Relaxed structures: R-3m Y2C(10-14) on F-43m GaSb(110)

3 cells of Y2C(10-14) on 3 of GaSb(110), with [20-2-1] along [1-1-2]; the film is strained by +1.3% and −2.3% in the plane and +0.4% along its normal. The learned potential PET-MAD placed the film on the substrate, for up to three pairs of terminations. DFT then relaxed up to 6 Å on each side of the interface, with the rest of the substrate held and the rest of the film rigid, and the same atoms of each slab alone.

The interface (15 C, 33 Ga, 33 Sb and 30 Y atoms), relaxed in r2SCAN+rVV10:
111
Lattice="4.3202 6.1097 0 -8.6404 6.1097 0 0 0 48" pbc="T T F"
Sb -2.166 1.736 6.701
Sb -6.486 7.846 6.701
Sb -2.166 7.846 6.701
Ga -0.007 0.458 7.481
Ga -4.328 6.568 7.481
Ga -0.007 6.568 7.481
Ga -2.155 3.026 9.039
Ga -6.476 9.136 9.039
Ga -2.156 9.136 9.039
Sb -4.317 4.568 9.167
Sb 0.003 4.568 9.167
Sb -4.317 10.677 9.167
Ga 0.003 0.015 11.31
Sb -2.157 1.552 11.274
Ga -4.317 6.124 11.31
Ga 0.003 6.124 11.31
Sb -6.477 7.662 11.274
Sb -2.157 7.662 11.274
Ga -2.16 3.055 13.455
Ga 2.16 3.055 13.455
Sb -4.32 4.582 13.455
Sb 0 4.582 13.455
Ga -2.16 9.165 13.455
Sb -4.32 10.692 13.455
Ga 0 0 15.615
Sb -2.16 1.527 15.615
Ga -4.32 6.11 15.615
Ga 0 6.11 15.615
Sb -6.48 7.637 15.615
Sb -2.16 7.637 15.615
Ga -2.16 3.055 17.776
Ga 2.16 3.055 17.776
Sb -4.32 4.582 17.776
Sb 0 4.582 17.776
Ga -2.16 9.165 17.776
Sb -4.32 10.692 17.776
Ga 0 0 19.936
Sb -2.16 1.527 19.936
Ga -4.32 6.11 19.936
Ga 0 6.11 19.936
Sb -6.48 7.637 19.936
Sb -2.16 7.637 19.936
Ga -2.16 3.055 22.096
Ga 2.16 3.055 22.096
Sb -4.32 4.582 22.096
Sb 0 4.582 22.096
Ga -2.16 9.165 22.096
Sb -4.32 10.692 22.096
Ga -4.309 6.093 24.244
Ga -0.042 6.096 24.241
Sb -2.178 7.642 24.193
Ga -8.619 6.13 24.286
Sb -6.439 7.643 24.273
Sb 2.124 7.6 24.28
Sb -0.007 4.43 26.294
Ga -2.104 9.236 26.262
Ga -2.277 3.083 26.401
Sb -4.357 4.71 26.483
Ga -6.412 9.13 26.48
Sb -4.269 10.759 26.508
Sb -2.065 7.488 28.186
Ga -0.243 5.443 28.668
Sb 1.952 7.451 28.654
Ga -8.516 6.034 28.827
Ga -4.212 6.161 28.796
Sb -6.309 8.363 29.027
Y -3.508 9.237 30.457
Y 2.062 5.121 30.707
C -4.166 11.597 30.77
Y -0.246 1.959 30.942
Y -3.252 3.995 30.922
Y -0.759 7.324 30.89
C 1.68 7.709 30.878
Y -6.047 5.889 31.005
C -1.274 9.631 31.153
Y 1.697 7.717 33.312
Y -4.098 11.759 33.275
C -0.22 1.944 33.382
C -3.088 4.014 33.403
Y -0.666 4.401 33.538
C -6 6.053 33.452
Y -6.416 8.458 33.527
Y -1.207 9.74 33.468
Y -3.54 6.437 33.559
Y -0.179 2.025 35.907
Y -3.059 4.061 35.907
Y -5.939 6.098 35.907
C -0.626 4.439 36.006
C -3.506 6.475 36.006
C -6.386 8.512 36.006
Y 1.81 4.822 36.103
Y -1.07 6.858 36.103
Y -3.95 8.895 36.103
Y -0.594 4.487 38.515
Y -3.474 6.524 38.515
Y -6.354 8.56 38.515
C 1.836 4.87 38.594
C -1.044 6.907 38.594
Y 1.392 7.287 38.614
C -3.924 8.943 38.594
Y -1.488 9.324 38.614
Y -4.368 11.36 38.614
Y 1.917 4.981 41.049
Y -0.963 7.018 41.049
C 1.472 7.402 41.021
Y -3.843 9.054 41.049
C -1.409 9.439 41.021
C -4.289 11.475 41.021
Y -0.498 1.561 41.264
Y -3.378 3.598 41.264
Y -6.258 5.634 41.264

The strained slab of R-3m Y2C(10-14) alone (15 C and 30 Y atoms), relaxed in r2SCAN+rVV10:
45
Lattice="4.3202 6.1097 0 -8.6404 6.1097 0 0 0 24" pbc="T T F"
Y 2.066 5.185 6.796
Y -0.814 7.222 6.796
Y -3.694 9.258 6.796
Y -0.349 1.77 6.987
Y -3.23 3.806 6.987
Y -6.11 5.843 6.987
C 1.537 7.492 7.019
C -1.343 9.528 7.019
C -4.223 11.565 7.019
C -0.258 1.899 9.4
C -3.138 3.936 9.4
C -6.018 5.972 9.4
Y 1.633 7.626 9.407
Y -1.247 9.662 9.407
Y -4.127 11.699 9.407
Y -0.693 4.338 9.505
Y -3.573 6.375 9.505
Y -6.453 8.411 9.505
Y -0.203 1.98 11.899
Y -3.083 4.016 11.899
Y -5.963 6.053 11.899
C -0.649 4.394 11.997
C -3.53 6.431 11.997
C -6.41 8.467 11.997
Y 1.786 4.777 12.095
Y -1.094 6.813 12.095
Y -3.974 8.85 12.095
Y -0.618 4.442 14.507
Y -3.498 6.479 14.507
Y -6.378 8.516 14.507
C 1.812 4.825 14.586
C -1.068 6.862 14.586
Y 1.368 7.242 14.606
C -3.948 8.898 14.586
Y -1.512 9.279 14.606
Y -4.392 11.315 14.606
Y 1.894 4.936 17.041
Y -0.986 6.973 17.041
C 1.448 7.357 17.012
Y -3.867 9.009 17.041
C -1.432 9.394 17.012
C -4.312 11.43 17.012
Y -0.521 1.516 17.255
Y -3.402 3.553 17.255
Y -6.282 5.589 17.255
